Relaxed structures from a DFT study of Cr on C's site in SiC (P63mc)

They can include metastable forms and reference structures, such as a clean host or a free molecule. Learned potentials proposed many of the starting structures, and made any amorphous part.

A periodic cell (C47CrSi48, charge +2, atomic moments summing to 1.5 μB), relaxed in r2SCAN:
96
Lattice="0 0 10.0772 9.2335 5.3309 0 0 10.6619 0" pbc="T T T"
Si 3.072 5.337 0.004
Si 4.614 7.982 0.003
Si 6.157 10.653 0.005
Si 9.22 10.667 0.002
Cr 1.213 11.355 1.371
C 1.546 2.67 1.894
C 4.638 2.677 1.883
C 3.087 5.316 1.889
C 6.183 5.355 1.869
C 1.549 7.932 1.892
C 4.6 7.997 1.891
C 7.646 8.036 1.892
C 9.226 10.645 1.89
C 3.081 10.665 1.898
C 6.144 10.677 1.89
C 7.728 13.338 1.869
Si 4.636 4.443 2.526
Si 1.539 4.454 2.544
Si 0.005 7.081 2.527
Si 3.091 7.075 2.532
Si 6.137 7.125 2.527
Si 4.625 9.765 2.547
Si 7.673 9.799 2.531
Si 6.165 12.453 2.526
Si 7.698 15.105 2.507
Si 3.146 1.817 2.581
Si 9.128 7.257 2.661
Si 1.612 9.601 2.664
C 3.077 1.777 4.44
C 1.54 4.441 4.425
C 4.622 4.439 4.409
C 7.715 4.454 4.39
C 0.003 7.099 4.415
C 3.08 7.098 4.42
C 6.15 7.115 4.415
C 4.616 9.774 4.426
C 7.687 9.78 4.419
C 6.155 12.444 4.409
C 9.212 7.135 4.491
C 1.551 9.74 4.492
Si 0.002 0.001 5.049
Si 3.083 5.326 5.045
Si 6.152 5.339 5.024
Si 4.612 7.993 5.049
Si 6.154 10.668 5.046
Si 9.229 10.658 5.048
Si 7.7 13.319 5.024
Si 1.54 2.678 5.068
Si 4.628 2.672 5.051
Si 1.544 7.955 5.074
Si 7.663 8.02 5.073
Si 3.088 10.656 5.068
C 4.612 2.662 6.931
C 3.072 5.321 6.929
C 6.143 5.322 6.905
C 9.215 5.32 6.928
C 1.537 7.972 6.94
C 4.609 7.992 6.931
C 7.673 8.007 6.94
C 6.144 10.661 6.929
C 9.226 10.657 6.93
C 7.681 13.32 6.905
C 1.53 2.662 6.951
C 3.069 10.656 6.952
Si 1.52 0.879 7.537
Si 6.151 3.551 7.545
Si 7.66 6.226 7.517
Si 9.222 14.182 7.516
Si 3.08 3.552 7.554
Si 1.533 6.201 7.567
Si 4.606 6.214 7.55
Si 3.072 8.867 7.556
Si 6.138 8.888 7.568
Si 9.216 8.888 7.556
Si 7.684 11.543 7.55
Si 4.616 11.552 7.554
C 6.149 3.55 9.445
C 3.088 3.559 9.45
C 4.6 6.214 9.449
C 7.624 6.229 9.402
C 7.681 11.538 9.449
C 4.625 11.556 9.45
C 9.207 14.148 9.401
C 1.508 0.876 9.453
C 1.531 6.208 9.461
C 3.073 8.865 9.45
C 6.142 8.883 9.462
C 9.215 8.89 9.45
Si 9.086 15.905 9.862
Si 1.537 2.755 10.036
Si 3.153 10.614 10.036
Si 4.618 2.666 10.074
Si 6.122 5.326 10.058
Si 1.53 7.982 10.075
Si 7.679 7.995 10.075
Si 7.673 13.3 10.058

A periodic cell (C47CrSi48, charge +2, atomic moments summing to 3.2 μB), relaxed in r2SCAN:
96
Lattice="0 0 10.0772 9.2335 5.3309 0 0 10.6619 0" pbc="T T T"
Si 1.532 2.69 0.024
Si 3.08 5.331 0.022
Si 6.145 5.311 0.021
Si 1.553 7.989 0.018
Si 4.621 7.989 0.021
Si 7.705 8.017 0.024
Si 3.084 10.643 0.021
Si 6.15 10.655 0.023
Si 9.231 10.666 0.021
Si 4.612 13.322 0.022
Si 7.671 13.312 0.02
Cr 0 0.185 1.164
C 1.569 2.707 1.912
C 4.616 2.665 1.904
C 0 5.327 1.903
C 3.087 5.346 1.901
C 6.16 5.333 1.905
C 1.53 7.981 1.906
C 4.616 7.995 1.903
C 7.686 8.012 1.914
C 3.066 10.668 1.911
C 6.139 10.65 1.902
C 7.677 13.277 1.904
Si 3.082 1.789 2.543
Si 4.614 4.436 2.536
Si 1.551 4.474 2.537
Si 3.091 7.103 2.537
Si 6.155 7.109 2.539
Si 4.62 9.761 2.537
Si 7.687 9.791 2.537
Si 6.134 12.419 2.536
Si 9.224 12.419 2.535
Si 0.028 1.902 2.639
Si 1.577 9.724 2.606
Si 7.676 15.033 2.566
C 3.076 1.779 4.435
C 4.614 4.439 4.426
C 1.541 4.452 4.428
C 3.082 7.107 4.425
C 6.157 7.109 4.431
C 4.615 9.77 4.427
C 7.692 9.781 4.428
C 6.146 12.433 4.425
C 9.231 12.435 4.427
C 0.002 1.796 4.505
C 1.534 9.773 4.479
C 7.697 15.1 4.463
Si 6.139 5.332 5.039
Si 1.544 7.97 5.043
Si 3.098 10.668 5.046
Si 7.683 13.304 5.037
Si 1.559 2.692 5.059
Si 4.619 2.667 5.054
Si 0 5.33 5.053
Si 3.081 5.333 5.051
Si 9.228 5.335 5.06
Si 4.615 7.996 5.053
Si 7.677 8.02 5.056
Si 6.151 10.662 5.051
C 1.552 2.697 6.937
C -0.001 5.327 6.942
C 3.08 5.327 6.94
C 6.129 5.324 6.927
C 1.561 7.966 6.923
C 4.614 7.996 6.943
C 7.681 8.026 6.936
C 3.103 10.655 6.931
C 6.15 10.658 6.94
C 4.618 13.326 6.944
C 7.668 13.295 6.919
C 9.232 15.986 7.061
Si 1.667 0.965 7.52
Si 7.566 6.295 7.518
Si 9.231 14.043 7.501
Si 0.001 3.563 7.578
Si 3.098 3.569 7.583
Si 1.546 6.193 7.578
Si 4.598 6.223 7.577
Si 3.085 8.877 7.574
Si 6.137 8.898 7.583
Si 7.686 11.522 7.577
Si 4.636 11.555 7.58
Si 6.149 14.208 7.573
Si 9.23 15.953 8.993
C 1.544 0.893 9.45
C 7.688 6.223 9.449
C 9.229 14.17 9.423
C 0.001 3.557 9.467
C 3.079 3.553 9.473
C 1.541 6.218 9.47
C 4.622 6.216 9.468
C 3.077 8.88 9.466
C 6.157 8.878 9.473
C 4.611 11.546 9.472
C 7.689 11.542 9.468
C 6.156 14.211 9.464

A periodic cell (C47CrSi48, atomic moments summing to 1.5 μB), relaxed in r2SCAN:
96
Lattice="0 0 10.0772 9.2335 5.3309 0 0 10.6619 0" pbc="T T T"
Si 4.608 2.661 0.003
Si 3.071 5.321 0.007
Si 1.526 7.984 0.004
Si 4.604 7.987 0.005
Si 7.677 7.991 0.003
Si 6.142 10.659 0.008
Si 9.22 10.655 0.005
Cr 0.879 11.167 1.543
C 1.528 2.662 1.9
C 4.621 2.668 1.886
C 3.106 5.301 1.89
C 6.206 5.359 1.866
C 1.571 7.89 1.893
C 4.603 8.001 1.892
C 7.618 8.076 1.892
C 9.23 10.648 1.891
C 3.07 10.654 1.9
C 6.143 10.701 1.891
C 7.744 13.355 1.867
Si 7.923 15.234 2.411
Si 1.546 4.43 2.524
Si 4.663 4.437 2.512
Si 0.006 7.085 2.515
Si 3.103 7.057 2.524
Si 6.138 7.123 2.514
Si 4.609 9.787 2.525
Si 7.663 9.819 2.524
Si 6.173 12.482 2.512
Si 3.089 1.783 2.559
Si 9.105 7.324 2.677
Si 1.662 9.553 2.68
C 3.072 1.774 4.44
C 1.548 4.446 4.418
C 4.632 4.439 4.403
C 7.74 4.468 4.371
C 0.01 7.103 4.412
C 3.091 7.096 4.417
C 6.157 7.118 4.411
C 4.625 9.78 4.42
C 7.69 9.789 4.418
C 6.16 12.453 4.403
C 9.215 7.161 4.513
C 1.576 9.731 4.515
Si 0.013 0.007 5.036
Si 4.626 2.67 5.04
Si 0.002 5.332 5.042
Si 3.094 5.323 5.038
Si 6.179 5.329 5
Si 4.62 7.998 5.041
Si 6.158 10.679 5.04
Si 7.705 13.347 5.001
Si 1.542 2.684 5.074
Si 1.555 7.955 5.077
Si 7.667 8.029 5.078
Si 3.097 10.656 5.074
C 4.612 2.662 6.928
C 3.075 5.318 6.927
C 6.145 5.321 6.891
C 9.225 5.325 6.925
C 1.542 7.965 6.94
C 4.608 7.995 6.929
C 7.669 8.014 6.941
C 6.144 10.665 6.928
C 9.229 10.655 6.93
C 7.682 13.322 6.891
C 1.535 2.664 6.953
C 3.075 10.658 6.954
Si 4.611 6.212 7.548
Si 7.66 6.227 7.508
Si 7.686 11.548 7.549
Si 6.154 14.214 7.543
Si 9.224 14.181 7.51
Si 1.529 0.882 7.569
Si 3.078 3.548 7.569
Si 1.537 6.199 7.572
Si 3.07 8.873 7.566
Si 6.136 8.892 7.572
Si 9.22 8.883 7.565
Si 4.612 11.553 7.569
C 6.148 3.549 9.445
C 4.596 6.214 9.445
C 7.617 6.237 9.375
C 7.679 11.534 9.447
C 9.211 14.14 9.376
C 1.521 0.878 9.455
C 3.071 3.545 9.46
C 1.531 6.201 9.462
C 3.064 8.872 9.458
C 6.135 8.886 9.462
C 9.214 8.879 9.457
C 4.606 11.55 9.46
Si 9.099 5.254 9.842
Si 1.517 2.677 10.067
Si 6.131 5.332 10.065
Si 3.078 10.638 10.067
Si 7.684 13.305 10.065

A periodic cell (C47CrSi48, charge -2), relaxed in r2SCAN:
96
Lattice="0 0 10.0772 9.2335 5.3309 0 0 10.6619 0" pbc="T T T"
Si 1.48 2.65 0.013
Si 4.595 2.653 0.007
Si 3.063 5.315 0.013
Si 1.506 8.015 0.03
Si 4.599 7.984 0.013
Si 7.694 7.958 0.029
Si 3.036 10.618 0.013
Si 6.135 10.657 0.013
Si 9.214 10.653 0.012
Cr 0.942 11.204 1.512
C 1.536 2.687 1.91
C 4.618 2.666 1.888
C 3.114 5.296 1.893
C 6.231 5.357 1.865
C 1.582 7.875 1.919
C 4.605 7.994 1.898
C 7.612 8.093 1.918
C 3.096 10.65 1.91
C 6.142 10.708 1.894
C 9.226 10.653 1.898
C 7.755 13.379 1.865
Si 8.044 15.304 2.352
Si 1.547 4.421 2.518
Si 4.678 4.437 2.5
Si 0.007 7.093 2.513
Si 3.104 7.052 2.529
Si 6.147 7.121 2.513
Si 4.602 9.791 2.518
Si 7.66 9.823 2.529
Si 6.181 12.494 2.499
Si 3.056 1.765 2.568
Si 9.115 7.262 2.647
Si 1.612 9.592 2.647
C 7.754 4.476 4.344
C 3.066 1.77 4.447
C 4.635 4.436 4.398
C 1.549 4.456 4.42
C 0.008 7.106 4.415
C 3.099 7.089 4.426
C 6.158 7.115 4.414
C 4.634 9.775 4.42
C 7.689 9.8 4.426
C 6.159 12.457 4.397
C 9.208 7.183 4.513
C 1.592 9.712 4.513
Si 0.031 0.017 5.006
Si 4.618 2.666 5.035
Si 0.004 5.338 5.043
Si 3.096 5.319 5.04
Si 6.193 5.322 4.984
Si 4.625 7.996 5.043
Si 6.155 10.682 5.04
Si 7.706 13.363 4.984
Si 1.532 2.687 5.07
Si 1.562 7.957 5.077
Si 7.672 8.034 5.077
Si 3.093 10.644 5.07
C 1.53 2.665 6.949
C 4.606 2.659 6.926
C 3.073 5.315 6.932
C 6.141 5.316 6.877
C 9.224 5.325 6.902
C 1.539 7.957 6.942
C 4.606 7.993 6.933
C 7.661 8.015 6.942
C 3.073 10.654 6.949
C 6.14 10.665 6.933
C 9.225 10.654 6.933
C 7.675 13.321 6.877
Si 6.15 3.55 7.54
Si 7.661 6.219 7.504
Si 9.217 14.186 7.504
Si 1.522 0.878 7.575
Si 3.07 3.541 7.578
Si 1.532 6.199 7.585
Si 4.613 6.208 7.55
Si 3.063 8.873 7.573
Si 6.135 8.888 7.585
Si 9.216 8.877 7.573
Si 4.602 11.549 7.578
Si 7.683 11.551 7.551
C 1.528 0.882 9.422
C 6.139 3.544 9.441
C 4.594 6.208 9.445
C 7.611 6.222 9.35
C 7.674 11.535 9.446
C 9.194 14.141 9.35
C 3.057 3.538 9.465
C 1.525 6.207 9.474
C 3.059 8.858 9.461
C 6.138 8.879 9.474
C 9.201 8.882 9.461
C 4.593 11.54 9.465
Si 9.111 5.26 9.909
Si 6.139 5.331 10.064
Si 7.686 13.312 10.064

A periodic cell (C47CrSi48, charge -1, atomic moments summing to 0.8 μB), relaxed in r2SCAN:
96
Lattice="0 0 10.0772 9.2335 5.3309 0 0 10.6619 0" pbc="T T T"
Si 1.505 2.668 0.007
Si 4.607 2.663 0.007
Si 3.067 5.322 0.011
Si 1.52 8.002 0.018
Si 4.606 7.986 0.01
Si 7.685 7.981 0.017
Si 6.145 10.662 0.012
Si 9.219 10.657 0.011
Cr 0.913 11.137 1.476
C 1.542 2.672 1.902
C 0 5.325 1.897
C 3.108 5.303 1.892
C 6.225 5.356 1.864
C 1.579 7.905 1.911
C 4.611 7.998 1.895
C 7.633 8.077 1.907
C 3.089 10.653 1.904
C 6.147 10.702 1.893
C 4.624 13.33 1.887
C 7.752 13.373 1.867
Si 8.001 15.276 2.37
Si 1.548 4.424 2.521
Si 4.674 4.441 2.502
Si 0.01 7.098 2.516
Si 3.105 7.061 2.526
Si 6.152 7.121 2.511
Si 4.611 9.789 2.523
Si 7.67 9.816 2.526
Si 6.184 12.489 2.504
Si 3.069 1.773 2.559
Si 9.131 7.239 2.646
Si 1.637 9.595 2.708
C 4.635 4.438 4.396
C 1.551 4.451 4.419
C 0.013 7.108 4.416
C 3.099 7.092 4.423
C 6.161 7.117 4.41
C 4.635 9.779 4.422
C 7.693 9.798 4.42
C 3.072 12.433 4.441
C 6.163 12.458 4.399
C 7.75 15.135 4.351
C 9.213 7.173 4.507
C 1.595 9.716 4.545
Si 0.026 0.015 5.017
Si 4.624 2.669 5.034
Si 0.007 5.337 5.042
Si 3.098 5.32 5.037
Si 6.189 5.325 4.986
Si 4.628 7.997 5.041
Si 6.162 10.684 5.038
Si 7.709 13.36 4.991
Si 1.537 2.683 5.068
Si 1.564 7.951 5.086
Si 7.675 8.034 5.069
Si 3.103 10.653 5.081
C 4.612 2.663 6.925
C 3.075 5.318 6.929
C 6.14 5.32 6.876
C 9.223 5.329 6.911
C 1.544 7.96 6.949
C 4.611 7.996 6.931
C 7.667 8.022 6.933
C 6.146 10.669 6.929
C 9.23 10.657 6.932
C 7.681 13.324 6.884
C 1.534 2.666 6.951
C 3.079 10.659 6.959
Si 6.154 3.554 7.539
Si 4.613 6.212 7.547
Si 7.653 6.231 7.489
Si 7.688 11.553 7.55
Si 9.223 14.187 7.504
Si 1.526 0.882 7.569
Si 3.076 3.546 7.572
Si 1.537 6.199 7.581
Si 3.071 8.874 7.571
Si 6.139 8.894 7.577
Si 9.22 8.882 7.568
Si 4.613 11.556 7.572
C 7.589 6.248 9.338
C 6.147 3.551 9.441
C 4.593 6.213 9.444
C 1.524 11.539 9.439
C 7.681 11.54 9.446
C 9.205 14.15 9.364
C 3.067 3.545 9.462
C 1.529 6.209 9.472
C 3.067 8.868 9.461
C 6.139 8.889 9.468
C 9.211 8.883 9.46
C 4.608 11.551 9.462
Si 9.063 5.278 9.836
Si 6.131 5.336 10.064
Si 3.078 10.634 10.073
Si 7.688 13.314 10.068

A periodic cell (C47CrSi48, charge +1, atomic moments summing to 2.2 μB), relaxed in r2SCAN:
96
Lattice="0 0 10.0772 9.2335 5.3309 0 0 10.6619 0" pbc="T T T"
Si 3.071 5.326 0.004
Si 1.527 7.981 0.002
Si 4.608 7.984 0.004
Si 7.676 7.994 0.002
Si 6.148 10.657 0.004
Si 9.217 10.66 0.004
Cr 1.064 11.274 1.463
C 1.533 2.669 1.9
C 4.627 2.671 1.884
C 3.101 5.306 1.889
C 6.201 5.359 1.865
C 1.562 7.903 1.895
C 4.601 7.997 1.892
C 7.626 8.062 1.895
C 9.227 10.647 1.891
C 3.077 10.654 1.899
C 6.145 10.694 1.889
C 7.741 13.353 1.866
Si 1.544 4.444 2.53
Si 4.655 4.437 2.518
Si 7.818 4.513 2.452
Si 0.006 7.081 2.522
Si 3.098 7.061 2.529
Si 6.136 7.127 2.522
Si 4.62 9.777 2.53
Si 7.665 9.814 2.529
Si 6.17 12.473 2.518
Si 3.114 1.797 2.574
Si 9.101 7.291 2.672
Si 1.631 9.565 2.673
C 3.074 1.775 4.443
C 1.544 4.443 4.42
C 4.629 4.438 4.405
C 7.736 4.466 4.373
C 0.007 7.1 4.414
C 3.086 7.094 4.419
C 6.152 7.117 4.414
C 4.62 9.777 4.42
C 7.687 9.786 4.42
C 6.159 12.451 4.405
C 9.211 7.151 4.504
C 1.566 9.731 4.504
Si 0.013 0.007 5.046
Si 4.627 2.67 5.047
Si -0.001 5.329 5.045
Si 3.089 5.322 5.042
Si 6.167 5.335 5.009
Si 4.614 7.996 5.045
Si 6.154 10.675 5.042
Si 7.705 13.335 5.009
Si 1.542 2.681 5.072
Si 1.55 7.953 5.078
Si 7.663 8.027 5.077
Si 3.094 10.656 5.072
C 4.613 2.662 6.93
C 3.074 5.319 6.928
C 6.146 5.322 6.895
C 9.223 5.325 6.93
C 1.54 7.967 6.941
C 4.608 7.993 6.93
C 7.67 8.011 6.941
C 6.144 10.664 6.928
C 9.227 10.655 6.93
C 7.683 13.323 6.895
C 1.533 2.663 6.953
C 3.074 10.657 6.952
Si 6.153 3.552 7.543
Si 4.609 6.212 7.548
Si 7.66 6.227 7.514
Si 7.686 11.547 7.548
Si 9.224 14.182 7.513
Si 3.079 3.55 7.562
Si 1.535 6.199 7.57
Si 3.07 8.87 7.561
Si 6.136 8.89 7.57
Si 9.217 8.885 7.561
Si 1.53 11.544 7.557
Si 4.615 11.552 7.562
C 6.147 3.548 9.444
C 4.598 6.213 9.446
C 7.622 6.232 9.389
C 7.68 11.537 9.446
C 9.209 14.146 9.388
C 1.524 0.88 9.455
C 3.075 3.55 9.456
C 1.53 6.202 9.462
C 3.066 8.864 9.455
C 6.137 8.884 9.462
C 9.21 8.884 9.455
C 4.612 11.549 9.456
Si 9.089 5.248 9.865
Si 1.518 2.707 10.048
Si 3.103 10.622 10.047
Si 4.609 2.661 10.076
Si 6.126 5.329 10.058
Si 7.678 13.303 10.058

A periodic cell (C47CrSi48, charge +3, atomic moments summing to 0.8 μB), relaxed in r2SCAN:
96
Lattice="0 0 10.0772 9.2335 5.3309 0 0 10.6619 0" pbc="T T T"
Cr 1.277 11.388 1.335
C 1.565 2.656 1.869
C 4.644 2.68 1.88
C 3.083 5.311 1.886
C 6.183 5.355 1.867
C 1.547 7.947 1.889
C 4.6 7.994 1.888
C 7.657 8.027 1.888
C 9.222 10.647 1.887
C 3.08 10.686 1.874
C 6.141 10.676 1.887
C 7.728 13.338 1.869
Si 4.627 4.444 2.528
Si 7.614 4.395 2.545
Si 1.53 4.459 2.547
Si 0.007 7.083 2.534
Si 3.089 7.077 2.536
Si 6.138 7.127 2.534
Si 7.674 9.796 2.535
Si 6.162 12.445 2.529
Si 3.159 1.83 2.591
Si 9.124 7.224 2.647
Si 4.627 9.759 2.55
Si 1.587 9.613 2.659
C 3.079 1.778 4.44
C 1.539 4.442 4.422
C 4.619 4.44 4.408
C 7.71 4.451 4.393
C 0.003 7.1 4.417
C 3.079 7.097 4.42
C 6.151 7.114 4.416
C 4.615 9.774 4.425
C 7.685 9.779 4.419
C 6.154 12.442 4.409
C 9.216 7.132 4.473
C 1.552 9.744 4.48
Si 0.004 0.002 5.047
Si 3.083 5.327 5.047
Si 6.144 5.343 5.03
Si 4.611 7.992 5.048
Si 6.155 10.668 5.048
Si 9.226 10.658 5.047
Si 7.699 13.31 5.031
Si 1.543 2.681 5.063
Si 4.632 2.674 5.054
Si 1.544 7.955 5.071
Si 7.663 8.021 5.068
Si 3.093 10.659 5.066
C 1.534 2.665 6.944
C 4.618 2.666 6.93
C 3.072 5.326 6.928
C 6.146 5.324 6.906
C 9.221 5.324 6.931
C 1.537 7.978 6.939
C 4.612 7.992 6.928
C 7.679 8.004 6.936
C 3.073 10.659 6.949
C 6.148 10.66 6.929
C 9.227 10.66 6.928
C 7.684 13.322 6.907
Si 1.53 0.888 7.527
Si 3.086 3.558 7.544
Si 6.156 3.554 7.544
Si 4.608 6.216 7.548
Si 7.662 6.226 7.515
Si 3.077 8.866 7.548
Si 9.217 8.893 7.547
Si 7.687 11.544 7.548
Si 4.624 11.556 7.545
Si 9.224 14.185 7.516
Si 1.534 6.205 7.563
Si 6.142 8.887 7.563
C 3.099 3.569 9.439
C 6.155 3.553 9.443
C 4.605 6.216 9.447
C 7.636 6.23 9.407
C 3.079 8.859 9.442
C 9.213 8.896 9.442
C 7.686 11.541 9.448
C 4.64 11.562 9.441
C 9.213 14.163 9.41
C 1.537 0.888 9.46
C 1.534 6.216 9.457
C 6.15 8.883 9.457
Si 9.09 5.252 9.876
Si 1.54 2.784 10.018
Si 3.181 10.602 10.012
Si 4.624 2.67 10.068
Si 3.073 5.344 10.074
Si 6.126 5.324 10.05
Si 1.536 7.985 10.07
Si 4.622 7.982 10.075
Si 7.684 7.999 10.07
Si 6.164 10.652 10.076
Si 9.224 10.673 10.074
Si 7.674 13.305 10.052

A periodic cell (C47CrSi48, charge +3, atomic moments summing to 2.3 μB), relaxed in r2SCAN:
96
Lattice="0 0 10.0772 9.2335 5.3309 0 0 10.6619 0" pbc="T T T"
Si 4.62 7.98 0.001
Si 6.167 10.649 -0.001
Si 9.221 10.672 0
Cr 1.287 11.386 1.295
C 1.537 2.659 1.895
C 4.633 2.675 1.882
C 3.079 5.322 1.885
C 6.168 5.348 1.869
C 1.529 7.965 1.891
C 4.6 7.993 1.89
C 7.658 8.002 1.888
C 9.226 10.645 1.889
C 3.086 10.661 1.898
C 6.149 10.666 1.886
C 7.716 13.327 1.87
Si 4.622 4.442 2.532
Si 7.617 4.397 2.541
Si 1.539 4.469 2.547
Si 3.086 7.086 2.537
Si 6.131 7.115 2.534
Si 4.641 9.755 2.55
Si 7.681 9.792 2.536
Si 6.158 12.442 2.532
Si 9.231 12.415 2.536
Si 3.158 12.479 2.594
Si 9.136 7.274 2.69
Si 1.637 9.614 2.697
C 1.537 4.439 4.423
C 4.614 4.439 4.411
C 0 7.098 4.419
C 3.075 7.101 4.42
C 6.146 7.111 4.417
C 4.616 9.771 4.425
C 7.688 9.773 4.418
C 3.077 12.437 4.444
C 6.152 12.437 4.412
C 7.701 15.107 4.399
C 9.216 7.124 4.494
C 1.549 9.746 4.503
Si 3.079 5.328 5.048
Si 6.14 5.339 5.033
Si 6.155 10.663 5.048
Si 7.694 13.308 5.034
Si 1.546 2.68 5.072
Si 4.629 2.672 5.054
Si 1.539 7.952 5.08
Si 4.608 7.991 5.052
Si 7.655 8.016 5.076
Si 3.097 10.658 5.074
Si 9.225 10.655 5.051
Si 9.223 15.984 5.058
C 4.612 2.663 6.93
C 3.068 5.325 6.929
C 6.14 5.321 6.909
C 9.213 5.32 6.928
C 1.535 7.976 6.944
C 4.61 7.99 6.931
C 7.675 8.004 6.939
C 6.147 10.658 6.929
C 9.225 10.659 6.931
C 7.68 13.32 6.911
C 1.532 2.665 6.95
C 3.076 10.657 6.952
Si 1.524 0.88 7.517
Si 6.149 3.55 7.546
Si 7.656 6.225 7.514
Si 3.075 8.865 7.55
Si 9.215 8.891 7.548
Si 4.624 11.554 7.55
Si 9.219 14.183 7.519
Si 3.084 3.558 7.55
Si 1.531 6.204 7.568
Si 4.604 6.213 7.551
Si 6.138 8.887 7.565
Si 7.685 11.543 7.551
C 1.523 0.882 9.424
C 3.092 3.568 9.45
C 6.15 3.551 9.445
C 4.602 6.217 9.449
C 7.621 6.232 9.401
C 3.077 8.86 9.446
C 9.213 8.894 9.445
C 7.686 11.54 9.45
C 4.639 11.559 9.448
C 9.207 14.159 9.41
C 1.53 6.216 9.463
C 6.147 8.881 9.46
Si 9.087 5.261 9.847
Si 1.539 2.779 10.013
Si 3.186 10.601 10.013
Si 4.62 2.669 10.071
Si 3.071 5.348 10.076
Si 6.119 5.323 10.054
Si 1.529 7.99 10.071
Si 7.681 7.994 10.067
Si 7.67 13.303 10.056

A periodic cell (C47CrSi48, charge +3, atomic moments summing to 3.7 μB), relaxed in r2SCAN:
96
Lattice="0 0 10.0772 9.2335 5.3309 0 0 10.6619 0" pbc="T T T"
Si 4.611 2.662 -0.001
Si 3.074 5.333 -0.001
Si 4.616 7.98 0.002
Si 6.155 10.656 -0.001
Si 9.22 10.669 0.002
Cr 1.079 0.623 1.403
C 1.525 2.664 1.897
C 4.623 2.669 1.886
C 3.091 5.314 1.885
C 6.179 5.352 1.874
C 1.544 7.921 1.888
C 4.603 7.995 1.891
C 7.632 8.038 1.887
C 9.225 10.65 1.891
C 3.069 10.65 1.898
C 6.145 10.681 1.885
C 7.723 13.336 1.875
Si 4.634 4.434 2.531
Si 7.687 4.437 2.533
Si 1.543 4.47 2.536
Si 3.105 7.062 2.536
Si 6.128 7.117 2.534
Si 4.642 9.763 2.537
Si 7.668 9.819 2.536
Si 9.228 12.41 2.534
Si 6.157 12.457 2.531
Si 3.127 1.805 2.587
Si 9.113 7.388 2.705
Si 1.718 9.53 2.705
C 3.075 1.775 4.445
C 1.54 4.443 4.419
C 4.62 4.438 4.412
C 7.709 4.45 4.412
C 0 7.098 4.419
C 3.08 7.098 4.42
C 6.147 7.112 4.419
C 4.617 9.774 4.419
C 7.687 9.78 4.42
C 6.154 12.443 4.412
C 9.214 7.137 4.497
C 1.554 9.742 4.498
Si 3.085 5.325 5.048
Si 6.145 5.337 5.031
Si 6.154 10.67 5.048
Si 7.695 13.314 5.031
Si 1.554 2.688 5.071
Si 4.629 2.672 5.055
Si 9.227 5.327 5.054
Si 1.54 7.942 5.08
Si 4.611 7.994 5.051
Si 7.648 8.024 5.08
Si 3.104 10.663 5.071
Si 9.229 10.657 5.051
C 1.535 2.672 6.945
C 4.613 2.663 6.933
C 3.073 5.324 6.931
C 6.141 5.322 6.912
C 9.224 5.325 6.948
C 1.542 7.971 6.942
C 4.61 7.992 6.932
C 7.675 8.011 6.942
C 3.082 10.655 6.945
C 6.147 10.66 6.931
C 9.227 10.658 6.932
C 7.68 13.318 6.912
Si 1.555 0.897 7.513
Si 7.645 6.238 7.502
Si 9.225 14.162 7.502
Si 6.15 3.55 7.552
Si 3.086 3.558 7.558
Si 1.535 6.197 7.57
Si 4.606 6.215 7.555
Si 3.078 8.867 7.555
Si 6.135 8.891 7.57
Si 9.219 8.892 7.555
Si 7.686 11.541 7.555
Si 4.625 11.554 7.558
C 1.542 0.89 9.429
C 7.629 6.238 9.408
C 9.217 14.148 9.408
C 6.148 3.549 9.451
C 3.082 3.556 9.454
C 1.532 6.207 9.462
C 4.606 6.213 9.452
C 3.073 8.862 9.451
C 6.142 8.883 9.462
C 9.212 8.892 9.451
C 7.684 11.543 9.453
C 4.621 11.552 9.454
Si 9.132 5.271 9.618
Si 1.525 2.739 10.024
Si 3.134 10.612 10.024
Si 6.124 5.319 10.065
Si 1.544 7.976 10.069
Si 7.68 8.01 10.069
Si 7.668 13.305 10.066
